Relaxed point defects in Bi3Al5O12 (Ia-3d)

Each is one defect in a periodic cell, named by the atoms that it adds and removes. Nearby atoms may have rearranged, and its site needn't be the most stable one. Unless it was free, the lattice is the bulk crystal's, which may come from another functional.

One interstitial Bi atom (Al20Bi13O48, charge +5), loosely relaxed in r2SCAN:
81
Lattice="6.1343 6.1343 -6.1343 6.1343 6.1343 6.1343 6.1343 -6.1343 -6.1343" pbc="T T T"
O 11.725 0.666 -10.275
O 13.647 2.545 -8.8
O 11.056 3.218 -8.814
Al 11.118 1.178 -8.622
O 9.397 1.307 -8.52
O 11.739 -0.509 -8.004
Al 12.418 3.141 -7.676
O 8.585 3.504 -7.394
O 11.733 1.662 -6.917
O 7.939 -0.467 -6.767
O 6.708 -4.279 -6.598
O 12.868 4.363 -6.558
Bi 15.218 4.613 -6.264
Al 9.237 -1.561 -6.248
Bi 9.147 1.503 -6.218
Al 9.122 4.624 -6.13
Al 12.228 6.094 -6.098
O 6.805 1.702 -5.888
O 7.866 5.806 -5.662
O 10.489 -0.449 -5.644
O 14.05 6.558 -5.571
O 8.656 -2.624 -4.906
O 14.703 2.59 -4.878
O 9.671 3.514 -4.843
Bi 6.31 -2.917 -4.686
Bi 12.141 3.115 -4.585
O 12.645 0.552 -4.401
O 11.834 5.466 -4.366
O 6.548 -0.586 -4.322
Al 6.815 2.282 -4.277
Bi 5.336 4.685 -3.759
O 15.573 4.686 -3.712
O 8.291 1.461 -3.633
O 5.152 2.46 -3.62
O 7.359 3.829 -3.553
O 9.715 7.437 -3.642
O 13.45 8.626 -3.415
Bi 10.76 -0.034 -3.159
Bi 4.516 0.019 -3.068
Al 15.048 2.988 -3.071
Al 10.81 6.133 -3.094
Bi 13.843 6.167 -3.11
Al 7.611 -0.066 -2.988
Al 9.226 3.187 -3.038
Bi 7.926 6.357 -2.905
O 10.91 2.509 -2.698
O 13.353 3.586 -2.739
O 2.639 1.221 -2.552
O 8.777 -1.254 -2.482
O 9.65 4.934 -2.474
O 11.891 6.727 -1.841
O 6.51 0.552 -1.735
Al 12.153 3.055 -1.561
Bi 12.217 9.164 -1.471
O 3.563 3.419 -1.394
O 8.602 2.668 -1.263
Bi 6.305 2.837 -1.292
O 9.795 8.767 -1.28
O 4.31 -0.449 -0.598
O 10.467 0.485 -0.616
O 7.956 6.547 -0.607
O 11.662 4.332 -0.435
Al 12.277 0.11 -0.218
Bi 3.033 1.514 -0.052
Al 12.271 6.086 -0.093
Al 9.207 1.531 0.03
Al 6.153 6.068 0.014
Al 9.235 7.67 0.018
Bi 9.249 4.581 0.072
O 11.667 10.652 0.34
O 6.723 4.296 0.434
O 5.579 1.788 0.495
O 10.504 6.554 0.595
O 9.669 2.663 1.301
Al 6.105 3.098 1.603
O 8.805 4.872 2.51
O 4.855 3.757 2.662
Al 3.136 3.119 3.039
Al 7.636 6.128 2.979
Al 9.078 3.087 3.069
O 6.459 5.622 4.193

One interstitial Bi atom (Al20Bi13O48, charge +3), loosely relaxed in r2SCAN:
81
Lattice="6.1343 6.1343 -6.1343 6.1343 6.1343 6.1343 6.1343 -6.1343 -6.1343" pbc="T T T"
O 11.772 1.159 -9.897
O 13.637 2.621 -8.777
O 9.392 1.382 -8.499
Al 11.066 1.13 -8.29
O 11.714 -0.475 -7.823
Al 12.386 3.266 -7.696
O 8.537 3.535 -7.385
O 7.931 -0.5 -6.764
O 11.738 1.847 -6.818
O 6.76 -4.207 -6.641
O 12.898 4.43 -6.546
Al 9.231 -1.541 -6.21
Bi 15.207 4.504 -6.237
Al 9.091 4.653 -6.133
Al 12.263 6.146 -6.096
Bi 9.01 1.594 -6.043
O 6.805 1.604 -5.826
O 7.734 5.738 -5.629
O 14.096 6.554 -5.561
O 10.487 -0.442 -5.542
O 8.704 -2.645 -4.9
O 14.72 2.59 -4.943
O 9.674 3.53 -4.871
Bi 6.182 -2.951 -4.606
Al 6.122 2.617 -4.615
Bi 12.185 3.113 -4.579
O 12.668 0.584 -4.437
O 11.849 5.487 -4.359
O 6.543 -0.559 -4.324
Bi 5.304 5.15 -3.973
O 15.538 4.721 -3.767
O 8.776 1.234 -3.684
O 9.665 7.388 -3.64
O 7.336 3.375 -3.539
O 13.508 8.627 -3.53
O 4.836 2.375 -3.427
Bi 10.699 -0.091 -3.299
Al 7.662 -0.001 -3.072
Al 9.181 3.047 -3.088
Al 10.768 6.072 -3.097
Bi 13.872 6.137 -3.095
Bi 4.536 -0.03 -3.041
Bi 7.863 6.386 -2.863
O 13.453 3.598 -2.767
O 10.974 2.532 -2.703
O 4.878 -2.555 -2.628
O 8.801 -1.244 -2.528
O 2.598 1.218 -2.543
O 9.566 4.876 -2.529
O 6.568 0.594 -1.785
O 11.839 6.676 -1.834
Al 12.223 3.128 -1.598
Bi 12.198 9.073 -1.597
Bi 6.283 2.875 -1.526
O 8.707 2.545 -1.25
O 3.575 3.427 -1.327
O 9.769 8.724 -1.35
O 4.302 -0.431 -0.559
O 7.954 6.566 -0.627
O 11.623 4.342 -0.476
Al 12.466 0.219 -0.446
O 10.688 0.33 -0.121
Al 12.268 6.039 -0.072
Bi 3.122 1.603 -0.036
Bi 9.239 4.52 0.015
Al 6.184 6.035 0.025
Al 9.256 7.642 -0.025
Al 9.299 1.478 0.104
O 5.538 1.778 0.43
O 6.762 4.303 0.404
O 11.518 9.933 0.407
O 10.509 6.556 0.583
O 9.766 2.703 1.297
Al 6.143 3.066 1.501
O 8.786 4.871 2.445
O 4.875 3.669 2.599
Al 7.652 6.128 2.931
Al 3.118 3.114 3.015
Al 9.097 9.095 3.025
Al 9.091 3.126 3.079
O 6.527 5.54 4.153

One interstitial Bi atom (Al20Bi13O48, charge +4, atomic moments summing to 0.9 μB), loosely relaxed in r2SCAN:
81
Lattice="6.1343 6.1343 -6.1343 6.1343 6.1343 6.1343 6.1343 -6.1343 -6.1343" pbc="T T T"
O 11.745 0.721 -10.258
O 13.638 2.526 -8.78
O 11.062 3.229 -8.807
Al 11.142 1.209 -8.603
O 9.413 1.315 -8.526
O 11.801 -0.391 -7.936
Al 12.421 3.175 -7.667
O 8.596 3.522 -7.402
O 11.711 1.745 -6.856
O 7.938 -0.469 -6.76
O 6.686 -4.295 -6.599
O 12.87 4.39 -6.545
Al 9.229 -1.565 -6.24
Bi 9.154 1.503 -6.223
Bi 15.241 4.608 -6.237
Al 9.141 4.626 -6.133
Al 12.226 6.115 -6.091
O 6.814 1.706 -5.896
O 7.868 5.795 -5.666
O 10.474 -0.442 -5.627
O 14.048 6.571 -5.556
O 8.651 -2.634 -4.906
O 14.721 2.569 -4.875
O 9.712 3.511 -4.856
Bi 6.268 -2.974 -4.682
Bi 12.102 3.137 -4.594
O 12.635 0.559 -4.404
O 11.835 5.484 -4.355
O 6.544 -0.583 -4.328
Al 6.859 2.246 -4.266
O 8.345 1.393 -3.657
Bi 5.276 4.674 -3.744
O 15.463 4.694 -3.749
O 9.702 7.428 -3.651
O 5.219 2.266 -3.585
O 7.45 3.738 -3.514
O 13.469 8.641 -3.436
Bi 10.751 -0.047 -3.176
Bi 4.56 0.09 -3.136
Al 14.986 3.006 -3.069
Al 10.801 6.138 -3.083
Bi 13.831 6.189 -3.124
Al 7.617 -0.094 -2.995
Al 9.214 3.184 -3.039
Bi 7.899 6.316 -2.926
O 10.89 2.489 -2.699
O 13.311 3.586 -2.717
O 8.771 -1.286 -2.487
O 2.623 1.237 -2.55
O 9.662 4.925 -2.469
O 11.872 6.726 -1.824
O 6.54 0.547 -1.729
Al 12.121 3.042 -1.552
Bi 12.215 9.176 -1.465
O 3.556 3.447 -1.419
O 8.595 2.646 -1.255
Bi 6.302 2.853 -1.323
O 9.807 8.764 -1.285
O 4.314 -0.424 -0.562
O 10.457 0.482 -0.615
O 7.961 6.562 -0.608
O 11.652 4.321 -0.424
Al 12.267 0.089 -0.224
Bi 3.046 1.51 -0.056
Al 12.275 6.077 -0.095
Al 9.21 1.529 0.038
Al 6.149 6.089 0.004
Al 9.241 7.672 0.007
Bi 9.23 4.586 0.077
O 11.649 10.646 0.289
O 6.722 4.312 0.427
O 5.579 1.804 0.483
O 10.502 6.543 0.584
O 9.692 2.668 1.298
Al 6.113 3.108 1.591
O 8.794 4.88 2.473
O 4.855 3.746 2.654
Al 3.132 3.097 3.033
Al 7.643 6.134 2.965
Al 9.087 3.109 3.065
O 6.468 5.626 4.18

One interstitial Bi atom (Al20Bi13O48, charge +2, atomic moments summing to 0.8 μB), loosely relaxed in r2SCAN:
81
Lattice="6.1343 6.1343 -6.1343 6.1343 6.1343 6.1343 6.1343 -6.1343 -6.1343" pbc="T T T"
O 11.793 1.205 -9.764
O 13.636 2.66 -8.767
O 9.41 1.361 -8.479
Al 11.05 0.967 -8.216
Al 12.336 3.251 -7.714
O 8.568 3.518 -7.385
O 7.937 -0.517 -6.774
O 11.681 1.861 -6.825
O 6.757 -4.2 -6.63
O 12.888 4.427 -6.575
Bi 15.189 4.518 -6.252
Al 9.238 -1.54 -6.189
Al 9.105 4.651 -6.146
Bi 9.027 1.604 -6.014
O 6.834 1.581 -5.82
O 7.763 5.75 -5.68
O 14.096 6.562 -5.58
O 10.489 -0.448 -5.524
O 8.704 -2.65 -4.896
O 14.726 2.615 -4.931
O 9.681 3.538 -4.872
Bi 6.156 -2.963 -4.577
Al 6.082 2.522 -4.579
Bi 12.193 3.114 -4.579
O 12.683 0.612 -4.406
O 11.853 5.494 -4.367
O 6.558 -0.555 -4.319
Bi 5.408 5.176 -4.193
O 15.615 4.74 -3.757
O 8.81 1.227 -3.655
O 9.653 7.392 -3.653
O 7.34 3.293 -3.575
O 13.524 8.596 -3.516
O 4.821 2.298 -3.37
Bi 10.695 -0.068 -3.207
Al 7.663 0.011 -3.06
Al 9.168 3.069 -3.086
Al 10.761 6.083 -3.112
Bi 13.916 6.121 -3.103
Bi 4.544 -0.05 -3.003
O 13.471 3.606 -2.761
Bi 7.834 6.411 -2.798
O 4.862 -2.469 -2.658
O 10.981 2.576 -2.715
O 8.807 -1.238 -2.531
O 2.582 1.224 -2.525
O 9.56 4.892 -2.534
O 6.57 0.613 -1.788
O 11.838 6.685 -1.843
Bi 6.199 2.987 -1.572
Al 12.231 3.14 -1.592
O 5.679 5.603 -1.598
Bi 12.184 9.042 -1.592
O 9.748 8.72 -1.367
O 8.656 2.64 -1.272
O 3.586 3.439 -1.317
O 4.315 -0.43 -0.56
O 10.568 0.465 -0.581
O 7.966 6.59 -0.574
Al 12.407 0.241 -0.457
O 11.626 4.352 -0.478
Al 12.281 6.033 -0.076
Al 6.133 0.032 0.023
Al 9.247 1.516 0
Bi 3.106 1.586 -0.027
Bi 9.24 4.533 0.032
Al 9.283 7.67 -0.004
Al 6.197 5.997 0.108
O 5.54 1.791 0.42
O 11.379 9.726 0.433
O 6.793 4.298 0.468
O 10.538 6.581 0.582
O 9.766 2.662 1.269
Al 6.156 3.042 1.52
O 8.776 4.854 2.448
O 4.885 3.643 2.616
Al 3.118 3.114 3.008
Al 7.657 6.12 2.951
Al 9.125 9.111 3.031
Al 9.108 3.106 3.082
O 6.543 5.515 4.171

O in place of one Al atom (Al19Bi12O49, charge +1), loosely relaxed in r2SCAN:
80
Lattice="6.1343 6.1343 -6.1343 6.1343 6.1343 6.1343 6.1343 -6.1343 -6.1343" pbc="T T T"
O 11.854 0.597 -10.469
Al 10.741 0.004 -9.213
Al 9.188 3.06 -9.184
O 13.576 2.569 -8.792
O 9.544 1.199 -8.623
Al 12.291 3.088 -7.663
O 8.652 3.445 -7.382
O 6.7 -4.321 -6.575
O 7.984 -0.471 -6.647
O 11.768 1.805 -6.547
O 12.788 4.363 -6.524
Al 9.264 -1.57 -6.089
Al 6.184 0.004 -6.091
Al 9.207 4.589 -6.136
Al 18.387 6.122 -6.124
Bi 9.137 1.539 -6.049
Bi 15.354 4.622 -6.046
O 10.502 -0.414 -5.58
O 6.768 1.817 -5.588
O 7.913 5.7 -5.62
O 14.04 6.498 -5.56
O 14.744 2.625 -4.883
O 8.713 -2.713 -4.824
O 9.757 3.52 -4.821
Bi 6.097 -3.136 -4.57
Bi 12.305 2.953 -4.621
Al 6.091 3.094 -4.581
O 11.791 5.681 -4.379
O 6.554 -0.585 -4.326
O 12.698 0.616 -4.33
O 10.015 7.159 -3.98
O 15.768 4.861 -3.65
O 8.759 1.304 -3.646
O 4.833 2.464 -3.491
O 7.357 3.712 -3.51
O 10.754 6.111 -3.547
O 13.512 8.615 -3.473
Bi 4.582 0.024 -3.159
Al 7.649 0.044 -3.084
Al 15.337 3.088 -3.075
Al 9.163 -2.858 -3.01
Bi 10.749 0.078 -2.982
Al 9.158 3.052 -3.034
Bi 7.735 6.012 -3.032
Bi 13.756 6.172 -2.935
O 4.873 -2.564 -2.656
O 13.527 3.642 -2.654
O 10.973 2.483 -2.615
O 8.78 -1.164 -2.468
O 2.623 1.283 -2.504
O 9.321 4.716 -2.251
O 6.514 0.605 -1.855
O 5.803 5.606 -1.855
O 12.163 6.914 -1.637
Bi 6.165 3.059 -1.5
Al 12.25 3.104 -1.537
Bi 12.243 9.124 -1.533
O 3.641 3.486 -1.277
O 9.764 8.753 -1.335
O 8.541 2.537 -1.23
O 4.311 -0.392 -0.579
O 7.954 6.526 -0.564
O 10.452 0.421 -0.549
O 11.68 4.375 -0.443
Bi 2.957 1.508 -0.169
Al 6.133 0.05 -0.132
Bi 9.238 4.597 -0.07
Al 9.162 1.505 0.049
Al 6.145 6.129 -0.001
Al 9.207 7.667 -0.044
O 5.635 1.83 0.354
O 6.682 4.34 0.42
O 11.63 10.488 0.459
O 10.489 6.583 0.558
O 9.781 2.592 1.305
Al 6.119 3.069 1.54
O 8.769 4.86 2.569
O 4.854 3.61 2.675
Al 7.655 6.125 3.074
O 6.514 5.629 4.331

O in place of one Al atom (Al19Bi12O49, charge +3), loosely relaxed in r2SCAN:
80
Lattice="6.1343 6.1343 -6.1343 6.1343 6.1343 6.1343 6.1343 -6.1343 -6.1343" pbc="T T T"
O 11.818 0.574 -10.424
Al 10.634 0.017 -9.208
O 13.549 2.46 -8.814
O 9.392 1.18 -8.653
Al 12.239 3.036 -7.704
O 8.636 3.47 -7.393
O 7.975 -0.504 -6.711
O 12.851 4.323 -6.661
O 6.716 -4.318 -6.552
O 11.662 1.791 -6.575
Bi 15.281 4.707 -6.177
Al 9.258 -1.581 -6.073
Al 6.121 0.015 -6.084
Al 12.234 0.013 -6.102
Bi 9.167 1.572 -6.071
Al 9.199 4.603 -6.13
O 6.736 1.808 -5.633
O 7.919 5.724 -5.593
O 10.477 -0.422 -5.547
O 9.751 3.472 -4.871
O 8.661 -2.685 -4.803
O 14.719 2.647 -4.843
Bi 12.367 3.092 -4.651
Bi 6.114 -3.042 -4.633
Al 6.127 3.117 -4.592
O 12.512 5.427 -4.403
O 6.552 -0.585 -4.33
O 12.696 0.579 -4.327
O 8.765 1.297 -3.65
O 15.564 4.924 -3.567
O 10.207 5.698 -3.617
O 9.82 6.983 -3.612
O 4.838 2.554 -3.481
O 7.392 3.721 -3.472
O 13.494 8.613 -3.467
Bi 4.615 0.026 -3.084
Al 7.652 0.053 -3.081
Al 9.185 3.032 -3.118
Al 3.06 3.056 -3.053
Al 15.265 9.182 -3.069
Al 9.137 -2.858 -2.99
Bi 10.794 0.093 -3.038
Bi 7.493 6.184 -3.013
Bi 13.713 5.97 -2.793
O 4.82 -2.583 -2.679
O 10.991 2.501 -2.66
O 13.526 3.699 -2.573
O 9.632 4.983 -2.561
O 8.752 -1.173 -2.437
O 2.636 1.267 -2.447
O 6.485 0.646 -1.881
O 5.682 5.609 -1.835
O 12.127 6.793 -1.729
Bi 6.149 3.034 -1.513
Al 12.218 3.083 -1.516
Bi 12.223 9.131 -1.549
O 8.688 2.794 -1.321
O 9.717 8.791 -1.311
O 3.655 3.449 -1.236
O 10.52 0.455 -0.594
O 7.894 6.555 -0.583
O 4.366 -0.418 -0.511
O 11.672 4.357 -0.402
Bi 3.032 1.492 -0.078
Al 9.268 1.62 -0.103
Al 6.234 0.036 -0.045
Al 9.171 7.699 -0.026
Bi 9.101 4.639 0.158
O 8.005 0.498 0.251
O 5.571 1.774 0.408
O 6.687 4.323 0.443
O 11.673 10.503 0.441
O 10.465 6.608 0.558
O 9.747 2.666 1.253
Al 6.094 3.024 1.551
O 8.753 4.863 2.482
O 4.807 3.559 2.667
Al 7.657 6.132 3.076
O 6.534 5.572 4.315
Al 6.142 6.112 6.113

O in place of one Al atom (Al19Bi12O49, charge -1), loosely relaxed in r2SCAN:
80
Lattice="6.1343 6.1343 -6.1343 6.1343 6.1343 6.1343 6.1343 -6.1343 -6.1343" pbc="T T T"
Al 12.251 -0.015 -12.251
O 11.823 0.597 -10.477
Al 10.736 -0.009 -9.205
O 13.572 2.556 -8.774
O 9.54 1.196 -8.625
Al 12.291 3.075 -7.649
O 8.639 3.431 -7.377
O 6.687 -4.331 -6.557
O 7.994 -0.479 -6.642
O 11.763 1.793 -6.536
O 12.746 4.362 -6.498
Al 9.265 -1.56 -6.099
Al 6.211 0.002 -6.054
Bi 9.134 1.532 -6.069
Al 9.209 4.585 -6.142
Bi 15.364 4.614 -6.041
O 6.802 1.827 -5.554
O 7.926 5.688 -5.587
O 14.023 6.521 -5.572
O 10.504 -0.427 -5.534
O 8.67 -2.684 -4.863
O 14.753 2.62 -4.896
O 9.759 3.483 -4.845
Bi 6.085 -3.168 -4.553
Bi 12.269 2.965 -4.606
Al 6.115 3.102 -4.566
O 11.538 5.74 -4.45
O 6.569 -0.599 -4.313
O 12.704 0.601 -4.336
O 9.656 7.315 -3.924
O 15.776 4.847 -3.675
O 8.783 1.262 -3.62
O 11.003 6.778 -3.57
O 4.847 2.487 -3.49
O 7.392 3.677 -3.493
O 13.517 8.603 -3.491
Al 9.19 -2.981 -3.065
Bi 4.575 -0.01 -3.113
Al 7.661 0.005 -3.062
Al 15.34 3.08 -3.089
Bi 7.834 5.994 -3.063
Al 15.315 9.181 -3.056
Bi 10.747 -0.003 -3.023
Al 9.176 3.033 -3.029
Bi 13.707 6.16 -2.97
O 4.866 -2.572 -2.631
O 10.992 2.469 -2.622
O 13.533 3.609 -2.648
O 8.794 -1.234 -2.493
O 2.64 1.279 -2.539
O 9.437 4.723 -2.325
O 6.527 0.566 -1.833
O 5.725 5.564 -1.805
O 12.236 6.909 -1.559
Bi 6.119 3.12 -1.505
Al 12.26 3.083 -1.532
Bi 12.235 9.088 -1.53
O 3.653 3.505 -1.289
O 9.783 8.73 -1.331
O 8.584 2.56 -1.231
O 4.278 -0.408 -0.678
O 7.963 6.518 -0.572
O 10.44 0.407 -0.543
O 11.702 4.356 -0.434
Al 6.099 0.057 -0.09
Bi 2.987 1.527 -0.127
Bi 9.307 4.588 -0.13
Al 6.152 6.114 -0.009
Al 9.218 7.651 -0.039
Al 9.165 1.508 0.051
O 5.558 1.841 0.331
O 6.674 4.326 0.432
O 10.511 6.582 0.541
O 11.641 10.481 0.466
O 9.786 2.59 1.308
Al 6.114 3.039 1.531
O 8.771 4.848 2.592
O 4.856 3.601 2.652
Al 7.661 6.124 3.077
O 6.537 5.638 4.347

O in place of one Al atom (Al19Bi12O49, charge -3), loosely relaxed in r2SCAN:
80
Lattice="6.1343 6.1343 -6.1343 6.1343 6.1343 6.1343 6.1343 -6.1343 -6.1343" pbc="T T T"
O 11.818 0.608 -10.488
Al 10.747 -0.007 -9.2
Al 9.198 3.041 -9.182
O 13.536 2.564 -8.788
O 9.65 1.267 -8.586
Al 12.261 3.036 -7.682
O 8.66 3.464 -7.367
O 7.964 -0.401 -6.662
O 11.691 1.768 -6.593
O 12.853 4.294 -6.621
O 6.708 -4.317 -6.547
Al 9.215 -1.516 -6.163
Bi 9.24 1.516 -6.203
Al 12.299 6.095 -6.153
Al 6.18 0.025 -6.099
Al 9.213 4.592 -6.103
Bi 15.371 4.609 -6.053
Al 6.13 6.127 -6.112
O 10.487 -0.43 -5.584
O 6.728 1.83 -5.637
O 7.945 5.716 -5.582
O 14.095 6.508 -5.589
O 8.545 -2.526 -4.906
O 14.797 2.649 -4.908
O 9.781 3.505 -4.815
Bi 6.136 -3.16 -4.57
Al 6.112 3.082 -4.581
Bi 12.186 3.2 -4.607
O 12.066 5.37 -4.46
O 12.693 0.461 -4.359
O 6.535 -0.537 -4.315
O 9.451 7.818 -4.029
O 15.789 4.848 -3.682
O 8.786 1.254 -3.634
O 4.855 2.477 -3.491
O 7.388 3.596 -3.489
O 13.51 8.618 -3.486
O 9.955 6.625 -3.357
Al 9.138 -2.913 -3.087
Bi 4.591 -0.022 -3.09
Al 7.664 0.02 -3.066
Bi 10.795 0.002 -3.066
Al 15.339 3.079 -3.105
Bi 13.56 6.127 -3.062
Al 9.161 2.971 -3.007
Bi 7.923 5.994 -3.04
O 4.863 -2.506 -2.645
O 2.634 1.28 -2.589
O 10.991 2.481 -2.603
O 13.525 3.632 -2.641
O 8.787 -1.211 -2.491
O 9.379 4.596 -2.223
O 6.526 0.539 -1.811
O 5.704 5.513 -1.795
O 12.064 6.858 -1.655
Bi 6.149 3.069 -1.513
Al 12.262 3.082 -1.526
Bi 12.193 9.044 -1.524
O 3.633 3.514 -1.301
O 9.766 8.768 -1.333
O 8.541 2.49 -1.216
O 4.335 -0.436 -0.561
O 10.486 0.417 -0.553
O 7.95 6.53 -0.576
O 11.713 4.356 -0.423
Bi 3.034 1.531 -0.093
Bi 9.268 4.572 -0.067
Al 9.211 1.492 0.048
Al 6.142 6.113 -0.026
Al 9.207 7.663 -0.05
O 5.602 1.767 0.424
O 6.689 4.295 0.395
O 10.476 6.569 0.545
O 11.682 10.481 0.458
O 9.775 2.593 1.305
Al 6.115 3.056 1.534
O 4.872 3.703 2.633
O 8.779 4.833 2.592
Al 7.667 6.115 3.058
O 6.555 5.654 4.352

O in place of one Al atom (Al19Bi12O49, charge -5), loosely relaxed in r2SCAN:
80
Lattice="6.1343 6.1343 -6.1343 6.1343 6.1343 6.1343 6.1343 -6.1343 -6.1343" pbc="T T T"
O 11.797 0.666 -10.305
O 9.717 -1.27 -9.661
Al 9.222 -3.034 -9.168
Al 10.737 0.032 -9.073
O 13.489 2.501 -8.897
O 9.607 1.298 -8.608
Al 12.337 3.079 -7.7
O 8.766 3.544 -7.393
O 17.409 5.182 -6.972
O 6.815 -4.166 -6.629
O 7.985 -0.441 -6.613
O 11.823 1.823 -6.582
O 12.813 4.36 -6.577
Bi 15.488 4.672 -6.239
Al 9.244 -1.545 -6.07
Al 6.245 0.009 -6.069
Al 9.332 4.593 -6.105
Al 12.264 6.193 -6.051
Bi 9.177 1.514 -5.967
O 10.513 -0.427 -5.573
O 6.934 1.718 -5.649
O 8.102 5.654 -5.462
O 13.958 6.653 -5.348
O 8.675 -2.732 -4.912
O 9.813 3.483 -4.829
O 14.726 2.646 -4.749
Bi 6.003 -3.324 -4.632
Bi 12.433 3.017 -4.637
Al 6.077 2.736 -4.487
O 12.758 0.767 -4.407
O 11.826 5.657 -4.302
O 6.659 -0.429 -4.168
O 8.798 1.391 -3.657
O 7.294 3.653 -3.575
O 9.566 7.377 -3.637
O 13.62 8.661 -3.476
Bi 7.665 6.028 -3.315
O 4.905 2.293 -3.215
Bi 13.781 6.27 -3.103
Al 3.096 -3.046 -3.045
Bi 4.806 -0.062 -2.954
Al 9.242 3.105 -3.048
Al 10.724 6.199 -3.041
Al 7.869 0.1 -2.863
Bi 10.881 -0.051 -2.78
O 4.892 -2.545 -2.653
O 8.855 -1.33 -2.669
O 13.57 3.706 -2.664
O 11.008 2.604 -2.552
O 2.626 1.251 -2.508
O 9.633 4.891 -2.547
O 11.846 6.701 -1.77
O 6.634 0.611 -1.673
O 5.758 5.603 -1.713
Al 12.311 3.211 -1.543
Bi 6.09 3.21 -1.407
O 9.546 8.838 -1.35
Bi 12.248 9.478 -1.441
O 8.419 2.92 -1.263
O 3.607 3.507 -1.251
O 9.396 0.584 -1.227
O 4.413 -0.397 -0.542
O 11.758 4.427 -0.394
O 8.13 6.628 -0.394
Bi 2.835 1.518 -0.142
Al 8.867 1.682 -0.045
Bi 9.323 4.785 -0.033
Al 6.211 6.211 0.027
Al 9.468 7.875 0.11
O 5.638 1.925 0.456
O 6.743 4.443 0.541
O 10.62 6.606 0.636
O 10.967 9.307 0.56
O 9.762 2.571 1.197
Al 6.185 3.152 1.632
O 9.028 4.893 2.293
O 4.872 3.514 2.728
Al 7.844 6.148 2.763
Al 3.033 3.03 3.01
O 6.814 5.132 3.623

O in place of one Al atom (Al19Bi12O49, charge +2, atomic moments summing to 0.9 μB), loosely relaxed in r2SCAN:
80
Lattice="6.1343 6.1343 -6.1343 6.1343 6.1343 6.1343 6.1343 -6.1343 -6.1343" pbc="T T T"
O 11.804 0.572 -10.43
Al 10.637 0.011 -9.206
O 13.56 2.462 -8.81
O 9.412 1.184 -8.643
Al 12.249 3.035 -7.711
O 8.631 3.484 -7.395
O 7.964 -0.503 -6.723
O 12.867 4.32 -6.673
O 6.704 -4.317 -6.563
O 11.67 1.796 -6.58
Bi 15.283 4.718 -6.167
Al 9.254 -1.574 -6.083
Al 6.119 0.015 -6.086
Al 12.227 0.013 -6.103
Bi 9.171 1.579 -6.072
Al 9.194 4.61 -6.132
O 6.733 1.81 -5.624
O 7.924 5.737 -5.584
O 10.47 -0.417 -5.544
O 14.711 2.645 -4.851
O 9.748 3.489 -4.864
O 8.655 -2.678 -4.808
Bi 12.365 3.099 -4.653
Bi 6.109 -3.052 -4.639
Al 6.124 3.118 -4.586
O 12.521 5.406 -4.413
O 6.553 -0.582 -4.33
O 12.698 0.579 -4.326
O 8.769 1.296 -3.653
O 15.561 4.933 -3.583
O 9.817 6.988 -3.554
O 4.831 2.556 -3.486
O 7.394 3.707 -3.469
O 10.25 5.719 -3.547
O 13.495 8.591 -3.472
Bi 4.616 -0.004 -3.069
Al 7.655 0.056 -3.083
Al 9.186 3.038 -3.116
Al 15.326 3.065 -3.065
Al 15.267 9.177 -3.061
Al 9.136 -2.857 -2.995
Bi 10.788 0.089 -3.039
Bi 7.497 6.157 -3.023
Bi 13.7 5.998 -2.81
O 4.821 -2.569 -2.673
O 10.997 2.496 -2.675
O 13.52 3.69 -2.589
O 2.638 1.273 -2.461
O 9.648 4.956 -2.529
O 8.749 -1.172 -2.435
O 6.486 0.634 -1.879
O 5.667 5.596 -1.826
O 12.117 6.79 -1.728
Bi 6.132 3.039 -1.512
Al 12.215 3.086 -1.526
Bi 12.219 9.137 -1.542
O 8.689 2.781 -1.325
O 3.641 3.476 -1.262
O 9.723 8.792 -1.313
O 10.522 0.458 -0.602
O 7.882 6.563 -0.576
O 4.37 -0.431 -0.528
O 11.679 4.358 -0.408
Bi 3.035 1.502 -0.092
Al 9.271 1.619 -0.103
Al 6.236 0.028 -0.044
Al 9.166 7.7 -0.032
Al 12.274 12.246 -0.018
Bi 9.11 4.642 0.142
O 8.006 0.502 0.254
O 5.578 1.757 0.417
O 11.68 10.505 0.45
O 6.679 4.321 0.453
O 10.456 6.609 0.555
O 9.748 2.66 1.261
Al 6.089 3.015 1.554
O 8.748 4.851 2.485
O 4.806 3.556 2.667
Al 7.663 6.132 3.073
O 6.548 5.582 4.319
